Relaxed structures from a DFT study of Br2 adsorbed on bare RuAl(110)

They can include metastable forms and reference structures, such as a clean host or a free molecule. Learned potentials proposed many of the starting structures, and made any amorphous part.

A slab (Al32Br2Ru32), relaxed in r2SCAN+rVV10 with the first 32 atoms held:
66
Lattice="11.9071 0 0 -5.9535 8.4196 0 0 0 23" pbc="T T F"
Al 1.488 0 5
Al 4.465 0 5
Al 7.442 0 5
Al 10.419 0 5
Ru 0 2.105 5
Ru 2.977 2.105 5
Ru 5.954 2.105 5
Ru 8.93 2.105 5
Al -1.488 4.21 5
Al 1.488 4.21 5
Al 4.465 4.21 5
Al 7.442 4.21 5
Ru -2.977 6.315 5
Ru 0 6.315 5
Ru 2.977 6.315 5
Ru 5.954 6.315 5
Ru 0 0 7.105
Ru 2.977 0 7.105
Ru 5.954 0 7.105
Ru 8.93 0 7.105
Al -1.488 2.105 7.105
Al 1.488 2.105 7.105
Al 4.465 2.105 7.105
Al 7.442 2.105 7.105
Ru -2.977 4.21 7.105
Ru 0 4.21 7.105
Ru 2.977 4.21 7.105
Ru 5.954 4.21 7.105
Al -4.465 6.315 7.105
Al -1.488 6.315 7.105
Al 1.488 6.315 7.105
Al 4.465 6.315 7.105
Al 1.503 0.01 9.242
Al 10.42 0.005 9.196
Ru -0.001 2.1 9.19
Ru 2.985 2.099 9.199
Ru 5.952 2.093 9.189
Ru 8.927 2.104 9.188
Al -1.486 4.209 9.178
Al 1.486 4.212 9.178
Al 4.471 4.214 9.176
Al 7.436 4.207 9.176
Ru -2.985 6.322 9.199
Ru 0 6.321 9.19
Ru 2.98 6.316 9.188
Ru 5.955 6.327 9.189
Al -1.503 8.41 9.242
Al 1.487 8.415 9.197
Ru 0.028 0.029 11.333
Ru 8.931 0 11.274
Al -1.475 2.084 11.293
Al 7.435 2.079 11.273
Al 1.502 2.15 11.251
Al 4.453 2.152 11.26
Ru -0.001 4.211 11.268
Ru 2.986 4.242 11.266
Ru 5.953 4.21 11.268
Ru 8.922 4.179 11.266
Al -1.502 6.272 11.252
Al 1.475 6.337 11.293
Al 4.473 6.341 11.274
Al 7.454 6.268 11.26
Ru -0.026 8.393 11.334
Ru 2.976 0.002 11.556
Br 4.673 0.615 13.458
Br -4.674 7.799 13.457

A slab (Al32Br2Ru32), relaxed in rev-vdW-DF2 with the first 32 atoms held:
66
Lattice="11.9714 0 0 -5.9857 8.465 0 0 0 23.1242" pbc="T T F"
Al 1.496 0 5.027
Al 4.489 0 5.027
Al 7.482 0 5.027
Al 10.475 0 5.027
Ru 0 2.116 5.027
Ru 2.993 2.116 5.027
Ru 5.986 2.116 5.027
Ru 8.978 2.116 5.027
Al -1.496 4.233 5.027
Al 1.496 4.233 5.027
Al 4.489 4.233 5.027
Al 7.482 4.233 5.027
Ru -2.993 6.349 5.027
Ru 0 6.349 5.027
Ru 2.993 6.349 5.027
Ru 5.986 6.349 5.027
Ru 0 0 7.143
Ru 2.993 0 7.143
Ru 5.986 0 7.143
Ru 8.978 0 7.143
Al -1.496 2.116 7.143
Al 1.496 2.116 7.143
Al 4.489 2.116 7.143
Al 7.482 2.116 7.143
Ru -2.993 4.233 7.143
Ru 0 4.233 7.143
Ru 2.993 4.233 7.143
Ru 5.986 4.233 7.143
Al -4.489 6.349 7.143
Al -1.496 6.349 7.143
Al 1.496 6.349 7.143
Al 4.489 6.349 7.143
Al 1.505 -0.001 9.23
Al 10.477 0.001 9.228
Ru 0 2.118 9.246
Ru 2.985 2.117 9.234
Ru 5.993 2.115 9.234
Ru 8.979 2.114 9.246
Al -1.498 4.231 9.228
Al 1.505 4.234 9.229
Al 7.473 4.232 9.23
Ru 2.991 6.345 9.238
Ru 5.99 6.346 9.239
Ru -2.997 6.351 9.239
Ru 0.002 6.352 9.238
Al 1.488 8.463 9.23
Al 4.492 4.239 9.284
Al -1.499 8.458 9.284
Ru 0.029 0.01 11.314
Ru 8.952 0.008 11.311
Al 4.489 2.116 11.261
Ru 0.027 4.224 11.311
Ru 8.95 4.221 11.315
Al -1.5 6.282 11.316
Al 4.493 6.414 11.315
Al -1.496 2.116 11.381
Al 1.519 2.118 11.376
Al 7.459 2.113 11.376
Ru 3.003 4.246 11.429
Ru 5.98 4.242 11.43
Al -4.489 6.348 11.371
Al 1.496 6.348 11.37
Ru -0.01 8.45 11.429
Ru -2.987 8.454 11.43
Br 4.491 0.248 13.508
Br 4.487 3.985 13.509

A slab (Al32Br2Ru32), relaxed in vdW-DF2 with the first 32 atoms held:
66
Lattice="12.2309 0 0 -6.1155 8.6486 0 0 0 23.6256" pbc="T T F"
Al 1.528 0 5.136
Al 4.586 0 5.136
Al 7.644 0 5.136
Al 10.702 0 5.136
Ru 0 2.162 5.136
Ru 3.058 2.162 5.136
Ru 6.116 2.162 5.136
Ru 9.173 2.162 5.136
Al -1.529 4.324 5.136
Al 1.529 4.324 5.136
Al 4.586 4.324 5.136
Al 7.644 4.324 5.136
Ru -3.058 6.487 5.136
Ru 0 6.487 5.136
Ru 3.058 6.487 5.136
Ru 6.116 6.487 5.136
Ru 0 0 7.298
Ru 3.058 0 7.298
Ru 6.116 0 7.298
Ru 9.173 0 7.298
Al -1.528 2.162 7.298
Al 1.529 2.162 7.298
Al 4.586 2.162 7.298
Al 7.644 2.162 7.298
Ru -3.058 4.324 7.298
Ru 0 4.324 7.298
Ru 3.058 4.324 7.298
Ru 6.116 4.324 7.298
Al -4.586 6.487 7.298
Al -1.528 6.487 7.298
Al 1.529 6.487 7.298
Al 4.586 6.487 7.298
Al 10.704 0 9.425
Ru 0 2.163 9.444
Ru 3.046 2.163 9.427
Ru 6.127 2.16 9.427
Ru 9.173 2.159 9.444
Al -1.531 4.321 9.425
Al 1.54 4.327 9.431
Al 7.634 4.325 9.433
Ru -3.062 6.491 9.436
Ru 0.003 6.492 9.435
Ru 3.055 6.479 9.435
Ru 6.121 6.48 9.436
Al -4.575 8.646 9.433
Al 1.518 8.644 9.432
Al 4.589 4.331 9.488
Al -1.531 8.641 9.488
Al 4.587 2.16 11.466
Al -1.531 6.398 11.542
Al 4.589 6.571 11.542
Ru 0.032 0.015 11.563
Ru 9.142 0.014 11.559
Al -1.529 2.161 11.626
Al 1.566 2.161 11.622
Al 7.608 2.159 11.622
Ru 0.031 4.308 11.559
Ru 9.142 4.306 11.563
Al 1.529 6.484 11.609
Al 7.644 6.484 11.612
Ru 3.077 4.336 11.687
Ru 6.099 4.332 11.687
Ru -3.041 8.637 11.689
Ru -0.021 8.633 11.688
Br 4.59 0.128 13.919
Br 4.583 4.175 13.917

A slab (Al32Br2Ru32), relaxed in RPBE with the first 32 atoms held:
66
Lattice="12.0857 0 0 -6.0428 8.5458 0 0 0 23.345" pbc="T T F"
Al 1.51 0 5.075
Al 4.532 0 5.075
Al 7.554 0 5.075
Al 10.575 0 5.075
Ru 0 2.137 5.075
Ru 3.022 2.137 5.075
Ru 6.043 2.137 5.075
Ru 9.064 2.137 5.075
Al -1.51 4.273 5.075
Al 1.51 4.273 5.075
Al 4.532 4.273 5.075
Al 7.554 4.273 5.075
Ru -3.022 6.41 5.075
Ru 0 6.41 5.075
Ru 3.022 6.41 5.075
Ru 6.043 6.41 5.075
Ru 0 0 7.212
Ru 3.022 0 7.212
Ru 6.043 0 7.212
Ru 9.064 0 7.212
Al -1.51 2.137 7.212
Al 1.51 2.137 7.212
Al 4.532 2.137 7.212
Al 7.554 2.137 7.212
Ru -3.022 4.273 7.212
Ru 0 4.273 7.212
Ru 3.022 4.273 7.212
Ru 6.043 4.273 7.212
Al -4.532 6.41 7.212
Al -1.51 6.41 7.212
Al 1.51 6.41 7.212
Al 4.532 6.41 7.212
Al 1.52 0 9.325
Al 10.577 0.003 9.322
Ru 0.001 2.138 9.327
Ru 3.016 2.138 9.319
Ru 6.049 2.135 9.319
Ru 9.064 2.135 9.327
Al -1.512 4.271 9.322
Al 1.52 4.275 9.324
Al 7.544 4.274 9.325
Ru -3.025 6.41 9.321
Ru 0.001 6.411 9.32
Ru 3.02 6.408 9.32
Ru 6.047 6.409 9.321
Al 1.502 8.544 9.324
Al 4.535 4.28 9.38
Al -1.513 8.539 9.38
Ru 0.028 0.01 11.431
Ru 9.038 0.008 11.429
Al 4.532 2.137 11.364
Ru 0.027 4.265 11.429
Ru 9.036 4.263 11.431
Al -1.514 6.346 11.404
Al -4.532 6.41 11.45
Al 1.511 6.41 11.448
Al 4.535 6.473 11.404
Al -1.511 2.137 11.461
Al 1.534 2.139 11.458
Al 7.53 2.135 11.458
Ru 3.034 4.286 11.548
Ru 6.035 4.282 11.549
Ru -3.013 8.537 11.548
Ru -0.012 8.534 11.547
Br 4.534 0.19 13.654
Br 4.53 4.082 13.655
